Relaxed surfaces of Hf2Ti3C4 (C2/m)

Miller indices refer to the conventional cell with roughly a = 10.3 Å, b = 3.2 Å, c = 7.7 Å, beta = 118.1°. A slab's termination, or an adsorbate's site, needn't be the most stable one. Unless it was free, the lattice is the bulk crystal's, which may come from another functional.

A (31-2) slab (16 C, 8 Hf and 12 Ti atoms), relaxed in RPBE:
36
Lattice="7.0532 0 0 -0.0552 7.1963 0 0 0 21.8043" pbc="T T F"
Hf 1.31 2.813 7.44
C 6.297 2.12 7.48
C 0.677 5.057 7.506
C 4.822 6.502 7.524
C 2.107 0.696 7.558
Hf 5.64 4.395 7.574
Ti 4.218 1.228 7.679
Ti 2.669 5.901 7.714
Ti 6.975 7.177 7.723
Hf 6.26 2.124 9.715
Ti 2.086 0.591 9.821
C 4.147 1.409 9.77
Hf 3.487 3.646 9.81
C 5.594 4.346 9.777
Ti 0.577 5.164 9.811
C 2.695 5.785 9.79
Ti 4.851 6.469 9.822
C 6.968 7.179 9.806
C 2.01 0.694 12.027
Hf 4.116 1.395 11.994
C 3.456 3.632 12.034
Ti 5.518 4.449 11.983
C 0.58 5.057 11.998
Ti 2.697 5.767 11.982
C 4.853 6.451 12.014
Ti 6.971 7.072 11.993
Hf 1.344 2.916 12.089
Ti 3.386 3.812 14.125
Ti 0.573 5.059 14.081
Ti 4.879 6.336 14.09
Hf 1.963 0.645 14.231
C 5.496 4.344 14.246
C 1.306 2.92 14.325
C 2.727 5.734 14.281
C 6.871 7.179 14.298
Hf 6.293 2.227 14.364

A (31-2) slab with H added as an adsorbate (16 C, 1 H, 8 Hf and 12 Ti atoms), relaxed in RPBE with the first 18 atoms held:
37
Lattice="7.0532 0 0 -0.0552 7.1963 0 0 0 21.8043" pbc="T T F"
C 6.297 2.12 6.23
Hf 1.31 2.813 6.19
C 2.107 0.696 6.308
Hf 5.64 4.395 6.324
C 0.677 5.057 6.256
C 4.822 6.502 6.274
Ti 4.218 1.228 6.429
Ti 2.669 5.901 6.464
Ti 6.975 7.177 6.473
C 4.147 1.409 8.52
Hf 6.26 2.124 8.465
C 5.594 4.346 8.527
C 2.695 5.785 8.54
Ti 2.086 0.591 8.571
Hf 3.487 3.646 8.56
Ti 0.577 5.164 8.561
Ti 4.851 6.469 8.572
C 6.968 7.179 8.556
Hf 4.116 1.394 10.732
Ti 5.516 4.45 10.736
C 0.58 5.058 10.746
Ti 2.695 5.766 10.73
Ti 6.973 7.073 10.738
C 2.009 0.696 10.774
Hf 1.346 2.919 10.837
C 3.461 3.632 10.785
C 4.853 6.454 10.76
Ti 0.567 5.062 12.835
Ti 4.881 6.335 12.832
Ti 3.376 3.837 12.877
Hf 1.942 0.64 12.972
H 4.18 1.322 12.967
C 5.492 4.337 13.015
C 2.728 5.747 13.037
Hf 6.327 2.237 13.072
C 1.338 2.926 13.102
C 6.852 7.178 13.058

A (31-2) slab with H added as an adsorbate (16 C, 1 H, 8 Hf and 12 Ti atoms), relaxed in RPBE with the first 18 atoms held:
37
Lattice="7.0532 0 0 -0.0552 7.1963 0 0 0 21.8043" pbc="T T F"
C 6.297 2.12 6.23
Hf 1.31 2.813 6.19
C 2.107 0.696 6.308
Hf 5.64 4.395 6.324
C 0.677 5.057 6.256
C 4.822 6.502 6.274
Ti 4.218 1.228 6.429
Ti 2.669 5.901 6.464
Ti 6.975 7.177 6.473
C 4.147 1.409 8.52
Hf 6.26 2.124 8.465
C 5.594 4.346 8.527
C 2.695 5.785 8.54
Ti 2.086 0.591 8.571
Hf 3.487 3.646 8.56
Ti 0.577 5.164 8.561
Ti 4.851 6.469 8.572
C 6.968 7.179 8.556
Hf 4.113 1.39 10.737
Ti 5.524 4.449 10.728
C 0.585 5.054 10.747
Ti 2.696 5.764 10.73
Ti 6.975 7.078 10.74
C 2.005 0.694 10.776
C 3.465 3.638 10.78
C 4.855 6.451 10.757
Hf 1.353 2.911 10.866
Ti 3.439 3.823 12.846
Ti 0.55 5.076 12.828
Ti 4.879 6.347 12.83
Hf 1.969 0.606 12.974
C 5.502 4.347 12.989
C 2.74 5.739 13.018
Hf 6.256 2.199 13.075
C 6.865 7.176 13.054
C 1.308 2.93 13.187
H 1.89 2.905 14.164
